Relaxed crystal structures

Zr2S (P63/mmc), relaxed in r2SCAN:
{"group": "P6_3/mmc", "cell": {"a": 3.446, "c": 11.927}, "sites": [["Zr", "4f", "1/3", "2/3", 0.1029], ["S", "2b", 0, 0, 0.25]]}

Ti2Se (P63/mmc), relaxed in r2SCAN:
{"group": "P6_3/mmc", "cell": {"a": 3.282, "c": 11.275}, "sites": [["Ti", "4f", "1/3", "2/3", 0.0931], ["Se", "2b", 0, 0, 0.25]]}
